Relaxed surfaces of NaSc6N2 (P-3m1)

Miller indices refer to the conventional cell with roughly a = 3.2 Å, c = 38.5 Å. A slab's termination, or an adsorbate's site, needn't be the most stable one. Unless it was free, the lattice is the bulk crystal's, which may come from another functional.

A (0001) slab (4 N, 2 Na and 12 Sc atoms, net moment 5.1 μB), relaxed in r2SCAN with the first 12 atoms held:
18
Lattice="3.2406 0 0 -1.6203 2.8064 0 0 0 50.3501" pbc="T T F"
Sc 1.62 0.935 12.414
Sc 0 1.871 15.278
Sc 1.62 0.935 17.923
Sc 0 1.871 20.615
Sc 1.62 0.935 23.268
Sc 0 1.871 25.96
Sc 1.62 0.935 28.605
Sc 0 1.871 31.469
N 0 0 32.659
Sc 1.62 0.935 33.949
N 0 1.871 35.321
Sc 0 0 36.433
Sc 0 0 7.456
N 1.62 0.935 8.557
Sc 0 1.871 9.936
N 0 0 11.221
Na 1.62 0.935 39.54
Na 0 1.871 42.773

A (10-13) slab (16 N, 8 Na and 48 Sc atoms, net moment 18.1 μB), relaxed in r2SCAN:
72
Lattice="3.2406 0 0 1.6203 39.4976 0 0 0 26.8805" pbc="T T F"
Sc 1.612 12.343 7.352
Na 3.279 36.53 7.526
Sc 3.227 9.415 7.789
N 1.606 8.119 8.336
Sc 1.619 17.53 8.506
Sc 3.236 14.738 8.875
Sc 1.633 33.537 8.866
Sc 3.226 6.663 8.967
N 1.605 5.145 9.427
N 3.254 32.352 9.495
Na 1.596 0.469 9.775
Sc 1.624 22.583 9.776
Sc 3.225 3.846 9.91
Sc 3.233 11.749 10.02
Sc 3.242 19.803 10.113
Sc 1.635 30.862 10.183
Sc 1.607 8.847 10.429
N 3.255 29.396 10.637
Na 1.711 36.39 10.744
N 3.226 7.408 10.987
Sc 1.635 28.056 11.126
Sc 3.239 16.877 11.209
Sc 3.247 24.913 11.356
Sc 1.606 5.927 11.544
Sc 1.616 14.053 11.575
Sc 3.255 33.077 11.582
N 3.225 4.331 12.015
N 1.635 31.707 12.185
Sc 3.245 21.918 12.448
Sc 1.604 2.985 12.573
Sc 3.255 30.169 12.742
Sc 1.613 11.101 12.843
Sc 1.622 19.148 12.837
Na 4.78 39.168 12.959
Sc 3.227 8.082 13.123
N 1.635 28.632 13.231
N 1.606 6.679 13.65
Sc 3.254 27.228 13.757
Na 3.321 35.64 13.922
Sc 1.619 16.162 14.044
Sc 1.627 24.209 14.038
Sc 3.226 5.141 14.138
Sc 1.636 32.325 14.308
Sc 3.236 13.392 14.433
N 1.605 3.603 14.695
N 3.256 30.979 14.865
Sc 3.226 2.233 15.298
Sc 1.625 21.258 15.305
Sc 1.635 29.383 15.336
Sc 3.234 10.397 15.524
Sc 3.242 18.433 15.672
Sc 1.606 7.254 15.755
N 3.255 27.902 15.893
Na 3.15 38.418 16.136
N 3.226 5.914 16.243
Sc 1.634 26.463 16.452
Sc 1.606 4.449 16.698
Sc 3.24 15.507 16.768
Sc 3.248 23.562 16.86
Sc 3.256 31.464 16.971
Sc 1.616 12.728 17.105
Na 1.645 34.841 17.105
N 3.227 2.958 17.386
N 1.635 30.165 17.454
Sc 3.255 28.647 17.914
Sc 1.608 1.773 18.014
Sc 3.245 20.572 18.005
Sc 1.622 17.78 18.374
N 1.634 27.191 18.545
Sc 3.254 25.895 19.092
Na 1.582 38.278 19.354
Sc 1.628 22.967 19.528

A (0001) slab (4 N, 2 Na and 12 Sc atoms, net moment 5 μB), relaxed in r2SCAN:
18
Lattice="3.2406 0 0 -1.6203 2.8064 0 0 0 50.1626" pbc="T T F"
Na 0 1.871 7.517
Sc 0 0 10.587
N 1.62 0.935 11.701
Sc 0 1.871 13.067
N 0 0 14.36
Sc 1.62 0.935 15.547
Sc 0 1.871 18.414
Sc 1.62 0.935 21.057
Sc 0 1.871 23.75
Sc 1.62 0.935 26.412
Sc 0 1.871 29.106
Sc 1.62 0.935 31.748
Sc 0 1.871 34.615
N 0 0 35.803
Sc 1.62 0.935 37.095
N 0 1.871 38.462
Sc 0 0 39.575
Na 1.62 0.935 42.646

A (01-14) slab (16 N, 8 Na and 48 Sc atoms, net moment 18.8 μB), relaxed in r2SCAN with the first 34 atoms held:
72
Lattice="3.2406 0 0 0 40.1895 0 0 0 28.385" pbc="T T F"
N 0 4.634 11.642
Sc 1.62 14.407 11.722
N 1.62 7.452 11.797
Na 1.62 0.291 11.931
Sc 0 28.721 12.429
Sc 1.62 31.363 12.635
Sc 1.62 17.515 12.766
Sc 0 34.009 12.839
Sc 1.62 3.828 12.851
Sc 0 20.323 12.924
Sc 0 6.475 13.055
Sc 1.62 9.117 13.261
Na 0 37.547 13.759
N 0 30.386 13.894
Sc 0 23.431 13.968
N 1.62 33.203 14.048
Sc 1.62 26.232 14.128
N 1.62 5.418 14.337
Sc 1.62 12.39 14.257
Sc 0 15.191 14.417
N 0 8.236 14.491
Na 0 1.075 14.626
Sc 1.62 29.505 15.124
Sc 0 32.147 15.33
Sc 0 4.612 15.546
Sc 0 18.299 15.461
Sc 1.62 34.793 15.534
Sc 1.62 21.107 15.619
Sc 1.62 7.259 15.75
Sc 0 9.901 15.956
Na 1.62 38.331 16.454
N 1.62 31.17 16.588
Sc 1.62 24.215 16.663
N 0 33.987 16.743
Sc 0 32.169 7.591
Na 0 35.482 7.652
Sc 1.62 7.445 8.087
N 1.62 31.495 8.734
Sc 1.62 10.713 8.823
Sc 0 13.486 9.072
N 0 6.643 9.16
Sc 0 16.689 10.094
Sc 0 30.593 10.119
Sc 1.62 33.229 10.107
Sc 1.62 19.41 10.299
Sc 1.62 5.695 10.508
Sc 0 8.387 10.59
Na 1.62 36.677 10.756
Sc 1.62 22.612 11.305
N 1.62 29.642 11.282
N 0 32.388 11.353
Sc 0 11.585 11.494
Sc 0 25.349 11.554
Sc 0 13.273 16.831
Sc 0 27.036 16.891
N 0 6.234 17.032
N 1.62 8.979 17.103
Sc 1.62 16.01 17.08
Na 1.62 1.945 17.629
Sc 0 30.235 17.795
Sc 1.62 32.927 17.877
Sc 1.62 19.212 18.086
Sc 1.62 5.393 18.278
Sc 0 8.029 18.266
Sc 0 21.933 18.291
N 0 31.978 19.225
Sc 0 25.136 19.313
Sc 1.62 27.909 19.562
N 1.62 7.126 19.651
Sc 1.62 31.176 20.298
Na 0 3.139 20.733
Sc 0 6.452 20.794

A (10-12) slab (16 N, 8 Na and 48 Sc atoms, net moment 19.7 μB), relaxed in r2SCAN with the first 31 atoms held:
72
Lattice="3.2406 0 0 0 38.9959 0 0 0 27.8654" pbc="T T F"
Sc 1.62 8.184 11.872
Sc 0 3.138 12.084
Sc 0 16.435 12.127
Sc 0 29.899 12.195
N 0 6.872 12.627
Na 1.62 38.892 12.558
Sc 1.62 13.636 12.665
Sc 0 21.724 12.897
N 1.62 28.488 12.935
Na 0 35.465 13.004
Sc 1.62 5.461 13.367
Sc 1.62 18.925 13.435
Sc 1.62 32.223 13.478
Sc 0 27.176 13.69
N 0 3.968 14.095
Sc 1.62 10.75 14.136
Sc 1.62 24.207 14.203
N 0 30.988 14.244
Sc 0 7.78 14.65
Sc 1.62 2.734 14.861
Sc 1.62 16.031 14.904
Sc 1.62 29.495 14.972
Na 0 38.488 15.335
N 1.62 6.468 15.404
Sc 0 13.232 15.443
Sc 1.62 21.321 15.674
N 0 28.084 15.712
Na 1.62 35.061 15.782
Sc 0 5.057 16.144
Sc 0 18.521 16.212
Sc 0 31.819 16.255
Na 0 35.774 6.591
Sc 1.62 32.826 7.995
Sc 1.62 11.486 8.591
N 0 31.697 8.73
Sc 0 8.451 9.224
Na 0 0.205 9.315
Sc 1.62 16.835 9.392
Sc 1.62 30.283 9.578
Na 1.62 35.83 9.796
N 1.62 7.226 9.892
Sc 0 14.029 9.902
Sc 1.62 22.062 10.154
N 0 28.883 10.233
Sc 0 5.823 10.73
Sc 0 19.318 10.695
Sc 0 32.656 10.717
Sc 1.62 27.615 10.914
Sc 0 11.127 11.275
N 1.62 4.399 11.415
Sc 0 24.566 11.466
N 1.62 31.361 11.463
Sc 1.62 26.717 16.417
N 1.62 3.603 16.881
Sc 0 10.39 16.861
N 1.62 30.566 16.929
Sc 0 23.829 17.035
Sc 1.62 7.356 17.415
Sc 0 2.305 17.649
Sc 0 15.624 17.641
Sc 0 29.099 17.602
N 0 6.093 18.096
Sc 1.62 12.885 18.187
Sc 0 20.906 18.437
N 1.62 27.697 18.403
Na 1.62 38.177 18.642
Sc 1.62 4.699 18.757
Sc 1.62 18.103 18.944
Sc 0 26.454 19.071
N 0 3.305 19.622
Sc 1.62 23.519 19.728
Sc 1.62 2.185 20.352

A (10-11) slab (16 N, 8 Na and 48 Sc atoms, net moment 20 μB), relaxed in r2SCAN with the first 40 atoms held:
72
Lattice="3.2406 0 0 1.6203 38.6918 0 0 0 29.592" pbc="T T F"
Na 1.62 1.184 11.651
Sc 1.62 30.881 11.935
Sc 1.62 6.793 12.059
Na 1.62 36.49 12.343
Sc 1.62 12.123 12.447
Sc 1.62 17.446 12.834
N 3.241 29.526 12.774
N 3.241 5.357 12.892
Sc 3.241 33.29 13.048
Sc 3.241 9.198 13.172
Sc 1.62 22.777 13.221
Sc 3.241 14.693 13.571
Sc 1.62 28.272 13.621
Sc 1.62 4.18 13.745
N 1.62 32.114 13.9
N 1.62 7.944 14.019
Sc 3.241 20.024 13.959
Sc 3.241 25.347 14.346
Na 3.241 0.981 14.45
Sc 3.241 30.677 14.734
Sc 3.241 6.59 14.858
Na 3.241 36.286 15.142
Sc 3.241 11.92 15.246
Sc 3.241 17.243 15.633
N 1.62 29.323 15.573
N 1.62 5.153 15.692
Sc 1.62 33.087 15.847
Sc 1.62 8.995 15.971
Sc 3.241 22.574 16.021
Sc 1.62 14.49 16.371
Sc 3.241 28.068 16.42
Sc 3.241 3.977 16.544
N 3.241 31.91 16.699
N 3.241 7.741 16.818
Sc 1.62 19.82 16.758
Sc 1.62 25.144 17.145
Na 1.62 0.777 17.249
Sc 1.62 30.474 17.533
Sc 1.62 6.386 17.657
Na 1.62 36.083 17.941
Sc 3.241 33.459 7.544
N 1.62 32.39 8.344
Na 3.241 36.583 9.026
Sc 3.241 31.056 9.303
Sc 3.241 12.245 9.715
Sc 3.241 17.672 10.078
N 1.62 29.711 10.06
Sc 1.62 33.523 10.247
Sc 1.62 9.389 10.52
Sc 3.241 22.925 10.46
Sc 1.62 14.924 10.798
Sc 3.241 28.499 10.83
N 3.241 32.278 11.098
N 3.241 8.139 11.236
Sc 1.62 20.234 11.201
Sc 1.62 25.511 11.596
Sc 1.62 11.755 17.996
Sc 1.62 17.033 18.391
N 3.241 29.127 18.356
N 3.241 4.989 18.494
Sc 3.241 8.768 18.762
Sc 1.62 22.343 18.794
Sc 3.241 14.342 19.132
Sc 1.62 27.878 19.072
Sc 1.62 3.744 19.345
N 1.62 7.556 19.532
Sc 3.241 19.594 19.514
Sc 3.241 25.022 19.877
Sc 3.241 6.211 20.289
Na 3.241 0.684 20.566
N 1.62 4.877 21.248
Sc 3.241 3.808 22.048

A (01-11) slab (16 N, 8 Na and 48 Sc atoms, net moment 15.7 μB), relaxed in r2SCAN:
72
Lattice="3.2406 0 0 -1.6203 38.6918 0 0 0 28.1984" pbc="T T F"
Sc 0 33.64 7.692
Sc 1.62 9.752 8.46
Na 0 36.913 8.508
N 1.62 32.694 8.629
Sc 1.62 23.254 9.152
N 0 8.736 9.341
Sc 1.62 18.036 9.467
Sc 0 31.479 9.742
Sc 1.62 12.727 9.812
Sc 0 25.872 9.95
Na 1.62 1.738 10.11
Sc 0 20.704 10.3
Sc 1.62 7.539 10.432
Sc 1.62 34.025 10.384
N 1.62 30.25 10.619
Sc 0 15.476 10.661
Sc 0 10.101 11.134
N 0 6.257 11.322
N 0 32.901 11.388
Sc 0 29.059 11.454
Na 1.62 37.24 11.742
Sc 0 23.469 11.896
N 1.62 8.885 12.106
Sc 1.62 5.133 12.153
Sc 0 18.215 12.231
Sc 1.62 31.589 12.39
Sc 0 12.966 12.631
Sc 1.62 26.182 12.673
Sc 0 7.635 13.096
Sc 1.62 20.9 13.074
Sc 0 34.134 13.208
Na 0 1.977 13.288
N 0 30.288 13.331
Sc 1.62 15.623 13.424
Sc 1.62 10.17 13.915
N 1.62 6.264 14.035
N 1.62 33.039 14.163
Sc 1.62 29.132 14.283
Sc 1.62 23.679 14.774
N 0 9.015 14.868
Na 0 37.326 14.911
Sc 0 5.168 14.991
Sc 1.62 18.402 15.125
Sc 0 31.668 15.103
Sc 1.62 13.12 15.525
Sc 0 26.337 15.568
Sc 1.62 7.713 15.808
Sc 0 21.087 15.967
Sc 1.62 34.17 16.045
N 1.62 30.418 16.092
Sc 0 15.834 16.303
Na 1.62 2.062 16.456
Sc 0 10.244 16.745
N 0 6.402 16.81
N 0 33.045 16.876
Sc 0 29.201 17.065
Sc 0 23.827 17.537
N 1.62 9.053 17.58
Sc 1.62 5.277 17.815
Sc 1.62 31.763 17.766
Sc 0 18.599 17.898
Na 1.62 37.564 18.088
Sc 0 13.43 18.249
Sc 1.62 26.575 18.386
Sc 0 7.823 18.456
Sc 1.62 21.267 18.732
N 0 30.567 18.857
Sc 1.62 16.049 19.046
N 1.62 6.608 19.569
Na 0 2.39 19.69
Sc 1.62 29.55 19.739
Sc 0 5.663 20.506

A (10-10) slab (16 N, 8 Na and 48 Sc atoms, net moment 18 μB), relaxed in r2SCAN with the first 36 atoms held:
72
Lattice="3.2406 0 0 0 38.5898 0 0 0 28.9321" pbc="T T F"
N 1.62 5.915 12.127
Sc 1.62 9.767 12.127
Sc 1.62 15.276 12.127
Sc 1.62 20.621 12.127
Sc 1.62 25.958 12.127
Sc 1.62 31.302 12.127
Na 1.62 36.926 12.127
Sc 0 4.803 13.063
N 0 8.577 13.063
N 0 30.012 13.063
Sc 0 33.786 13.063
Na 1.62 1.664 13.998
Sc 1.62 7.287 13.998
Sc 1.62 12.631 13.998
Sc 1.62 17.969 13.998
Sc 1.62 23.314 13.998
Sc 1.62 28.823 13.998
N 1.62 32.675 13.998
N 0 5.915 14.934
Sc 0 9.767 14.934
Sc 0 15.276 14.934
Sc 0 20.621 14.934
Sc 0 25.958 14.934
Sc 0 31.302 14.934
Na 0 36.926 14.934
Sc 1.62 4.803 15.869
N 1.62 8.577 15.869
N 1.62 30.012 15.869
Sc 1.62 33.786 15.869
Na 0 1.664 16.805
Sc 0 7.287 16.805
Sc 0 12.631 16.805
Sc 0 17.969 16.805
Sc 0 23.314 16.805
Sc 0 28.823 16.805
N 0 32.675 16.805
Sc 0 33.554 7.554
N 1.62 32.549 8.435
Na 0 36.779 8.775
Sc 0 9.584 9.479
Sc 0 31.29 9.488
Sc 1.62 33.816 10.247
N 1.62 8.508 10.288
N 1.62 30.007 10.339
Na 0 1.544 10.792
Sc 0 12.508 11.139
Sc 0 17.97 11.225
Sc 0 23.272 11.225
Sc 0 28.854 11.194
N 0 32.639 11.189
Sc 0 7.231 11.325
Sc 1.62 31.339 17.616
N 1.62 5.929 17.738
Sc 1.62 9.75 17.803
Sc 1.62 15.305 17.787
Sc 1.62 20.64 17.805
Sc 1.62 25.997 17.821
Na 1.62 37.035 18.133
N 0 8.533 18.611
N 0 30.046 18.634
Sc 0 4.751 18.678
Sc 1.62 7.268 19.447
Sc 1.62 28.933 19.464
Sc 1.62 12.791 19.559
Sc 1.62 17.994 19.586
Sc 1.62 23.33 19.606
Na 1.62 1.778 20.152
N 0 5.994 20.497
Sc 0 15.353 20.536
Sc 0 26.03 20.535
Sc 0 20.636 20.56
Sc 1.62 4.988 21.373

A (01-12) slab (16 N, 8 Na and 48 Sc atoms, net moment 16.4 μB), relaxed in r2SCAN with the first 32 atoms held:
72
Lattice="3.2406 0 0 0 38.9959 0 0 0 27.8947" pbc="T T F"
N 0 33.681 11.559
Sc 1.62 13.442 11.666
Sc 0 5.561 11.867
Na 1.62 38.023 11.872
Sc 0 29.869 12.113
Sc 0 16.194 12.211
Sc 1.62 8.154 12.436
Sc 1.62 32.458 12.682
Sc 0 24.417 12.906
Sc 0 10.743 13.004
Na 1.62 2.589 13.245
Sc 0 35.05 13.25
Sc 1.62 27.169 13.451
N 0 6.931 13.559
Sc 0 19.128 13.675
N 0 31.316 13.793
N 1.62 9.7 14.101
Sc 1.62 21.888 14.219
N 1.62 34.085 14.336
Sc 0 13.846 14.444
Sc 1.62 5.965 14.645
Na 0 38.427 14.65
Sc 1.62 30.273 14.89
Sc 1.62 16.598 14.989
Sc 0 8.558 15.213
Sc 0 32.862 15.459
Sc 1.62 24.821 15.683
Sc 1.62 11.146 15.782
Na 0 2.993 16.022
Sc 1.62 35.454 16.027
Sc 0 27.573 16.228
N 1.62 7.334 16.336
Sc 0 9.81 7.675
Sc 0 34.037 7.83
N 1.62 8.856 8.627
Na 0 37.41 8.571
N 1.62 33.181 8.848
Sc 0 12.942 8.89
Sc 1.62 15.654 9.47
Sc 0 7.755 9.829
Na 0 2.02 10.088
Sc 0 32.073 10.083
Sc 1.62 24 10.207
Sc 1.62 10.397 10.277
Sc 1.62 34.692 10.454
Sc 0 26.667 10.764
N 1.62 6.579 10.875
Sc 1.62 18.679 10.916
N 1.62 30.959 11.102
N 0 9.277 11.343
Sc 0 21.464 11.488
Sc 1.62 19.529 16.518
N 1.62 31.73 16.55
N 0 10.057 16.795
N 0 34.433 17.019
Sc 1.62 14.363 17.138
Sc 0 22.322 17.057
Sc 0 6.324 17.44
Sc 0 30.6 17.629
Na 1.62 -0.002 17.807
Sc 1.62 8.943 17.812
Sc 0 17.044 17.768
Sc 1.62 33.253 18.064
Sc 0 25.261 18.408
N 0 7.834 19.048
Sc 1.62 28.055 19.062
Sc 0 20.134 19.239
Na 1.62 3.605 19.323
N 0 32.159 19.27
Sc 1.62 22.826 19.763
Sc 1.62 6.976 20.064
Sc 1.62 31.208 20.221

A (01-12) slab (16 N, 8 Na and 48 Sc atoms, net moment 17.4 μB), relaxed in r2SCAN with the first 42 atoms held:
72
Lattice="3.2406 0 0 0 38.9959 0 0 0 30.1805" pbc="T T F"
Sc 0 29.061 11.867
Sc 0 15.386 11.966
Sc 1.62 7.346 12.19
Sc 1.62 31.65 12.436
Sc 0 23.61 12.66
Sc 0 9.935 12.759
Na 1.62 1.781 12.999
Sc 0 34.243 13.004
Sc 1.62 26.361 13.205
N 0 6.123 13.313
Sc 0 18.32 13.43
N 0 30.508 13.548
N 1.62 8.892 13.856
Sc 1.62 21.08 13.974
N 1.62 33.277 14.09
Sc 0 13.039 14.198
Sc 1.62 5.157 14.399
Na 0 37.619 14.404
Sc 1.62 29.465 14.645
Sc 1.62 15.79 14.743
Sc 0 7.75 14.967
Sc 0 32.054 15.213
Sc 1.62 24.013 15.438
Sc 1.62 10.339 15.536
Na 0 2.185 15.777
Sc 1.62 34.646 15.782
Sc 0 26.765 15.983
N 1.62 6.527 16.09
Sc 1.62 18.724 16.207
N 1.62 30.912 16.325
N 0 9.296 16.633
Sc 0 21.484 16.751
N 0 33.681 16.867
Sc 1.62 13.442 16.975
Sc 0 5.561 17.176
Na 1.62 38.023 17.181
Sc 0 29.869 17.422
Sc 0 16.194 17.52
Sc 1.62 8.154 17.744
Sc 1.62 32.458 17.991
Sc 0 24.417 18.215
Sc 0 10.743 18.313
Sc 0 33.146 7.553
Na 0 36.414 8.07
N 1.62 32.321 8.593
Sc 0 31.237 9.839
Sc 1.62 23.146 9.939
Sc 1.62 9.47 10.129
Sc 1.62 33.85 10.193
Sc 0 25.818 10.513
Sc 1.62 17.929 10.69
N 1.62 30.134 10.861
N 0 8.455 11.065
Sc 0 20.677 11.243
N 0 32.844 11.309
Na 1.62 37.179 11.306
Sc 1.62 12.527 11.392
Sc 1.62 27.276 18.789
Na 1.62 2.624 18.874
N 0 6.96 18.871
Sc 0 19.127 18.937
N 0 31.348 19.115
N 1.62 9.67 19.32
Sc 1.62 21.875 19.491
Sc 0 13.986 19.668
Sc 1.62 5.954 19.988
Sc 1.62 30.333 20.052
Sc 1.62 16.658 20.242
Sc 0 8.567 20.342
N 1.62 7.483 21.587
Na 0 3.39 22.111
Sc 0 6.658 22.628

A (01-13) slab (16 N, 8 Na and 48 Sc atoms, net moment 18 μB), relaxed in r2SCAN with the first 38 atoms held:
72
Lattice="3.2406 0 0 -1.6203 39.4976 0 0 0 29.1176" pbc="T T F"
Sc 0 16.52 11.76
Sc 0 24.772 11.874
Sc 0 5.889 12.164
Sc 1.62 27.555 12.224
N 0 31.715 12.274
Sc 1.62 8.516 12.548
N 1.62 34.516 12.621
Na 0 38.869 12.628
Sc 0 11.138 12.934
Sc 0 19.55 13.014
Sc 1.62 22.341 13.362
Sc 1.62 30.753 13.442
Na 1.62 3.021 13.747
N 0 7.374 13.755
Sc 0 33.375 13.827
N 1.62 10.175 14.101
Sc 0 14.335 14.151
Sc 1.62 36.001 14.212
Sc 1.62 17.118 14.501
Sc 1.62 25.37 14.616
Sc 1.62 6.488 14.906
Sc 0 28.153 14.966
N 1.62 32.314 15.016
Sc 0 9.114 15.29
N 0 35.114 15.363
Na 1.62 39.467 15.37
Sc 1.62 11.736 15.676
Sc 1.62 20.148 15.755
Sc 0 22.939 16.104
Sc 0 31.351 16.184
Na 0 3.619 16.489
N 1.62 7.972 16.497
Sc 1.62 33.973 16.569
N 0 10.773 16.843
Sc 1.62 14.933 16.893
Sc 0 36.599 16.954
Sc 0 17.717 17.243
Sc 0 25.968 17.358
Sc 0 9.817 7.672
Sc 0 13.028 8.625
N 1.62 8.94 8.692
Sc 1.62 34.616 8.868
Sc 1.62 15.779 9.053
Na 1.62 38.023 9.377
N 0 33.834 9.934
Sc 0 7.929 9.976
Sc 1.62 10.594 10.229
Sc 1.62 18.915 10.292
Na 0 2.227 10.64
Sc 0 21.623 10.678
N 1.62 6.833 11.1
Sc 1.62 32.784 11.241
Sc 1.62 13.719 11.345
N 0 9.558 11.377
Sc 0 35.433 11.448
Sc 0 7.055 17.669
N 0 32.93 17.741
Sc 1.62 28.769 17.772
Sc 1.62 9.704 17.877
N 1.62 35.655 18.017
Sc 0 20.866 18.439
Na 1.62 0.764 18.478
Sc 1.62 23.574 18.826
Sc 1.62 31.895 18.889
Sc 0 34.56 19.142
N 0 8.654 19.183
Na 1.62 4.466 19.74
Sc 1.62 26.709 20.064
Sc 1.62 7.872 20.25
N 1.62 33.549 20.425
Sc 0 29.46 20.493
Sc 0 32.672 21.445

A (01-14) slab (16 N, 8 Na and 48 Sc atoms, net moment 23 μB), relaxed in r2SCAN:
72
Lattice="3.2406 0 0 0 40.1895 0 0 0 25.8363" pbc="T T F"
Sc 0 32.423 7.689
Sc 0 6.787 7.9
Na 0 37.171 7.935
Sc 1.62 9.483 8.041
Sc 1.62 18.353 8.042
Sc 0 23.308 8.446
Sc 1.62 26.084 8.677
N 0 30.646 8.676
Na 0 0.894 8.798
N 1.62 33.141 8.876
N 1.62 5.782 8.964
Sc 1.62 12.574 8.972
N 0 8.507 9.148
Sc 0 15.536 9.18
Sc 1.62 29.646 9.437
Sc 0 4.84 10.088
Sc 1.62 20.961 10.103
Sc 1.62 34.694 10.224
Sc 0 32.096 10.326
Sc 1.62 7.494 10.44
Sc 0 18.284 10.544
Sc 0 10.171 10.664
Na 1.62 38.175 10.918
Sc 1.62 24.114 11.065
Sc 0 26.942 11.311
N 1.62 31.041 11.322
N 0 33.94 11.508
N 0 6.361 11.644
Sc 0 13.351 11.646
Na 1.62 1.941 11.827
N 1.62 9.213 11.859
Sc 1.62 16.05 12.031
Sc 0 30.097 12.506
Sc 0 21.834 12.717
Sc 1.62 5.487 12.821
Sc 1.62 32.811 12.808
Sc 0 8.162 13.028
Sc 0 35.487 13.016
Sc 1.62 19.14 13.12
Sc 1.62 10.876 13.33
Sc 0 24.923 13.805
N 0 31.761 13.977
Na 0 39.032 14.009
Sc 1.62 27.622 14.19
N 1.62 34.613 14.192
N 1.62 7.033 14.329
N 0 9.932 14.514
Sc 1.62 14.032 14.525
Sc 0 16.859 14.772
Na 0 2.798 14.918
Sc 1.62 30.803 15.172
Sc 1.62 22.689 15.293
Sc 0 33.48 15.396
Sc 1.62 8.877 15.51
Sc 0 6.28 15.612
Sc 0 20.012 15.734
Sc 1.62 36.133 15.748
Sc 0 11.327 16.399
Sc 1.62 25.437 16.656
N 1.62 32.466 16.688
Sc 0 28.399 16.865
N 0 35.192 16.873
N 0 7.832 16.96
Na 1.62 40.079 17.039
N 1.62 10.327 17.161
Sc 0 14.89 17.16
Sc 1.62 17.666 17.391
Sc 0 22.621 17.794
Sc 0 31.491 17.795
Na 1.62 3.803 17.902
Sc 1.62 34.186 17.936
Sc 1.62 8.55 18.147
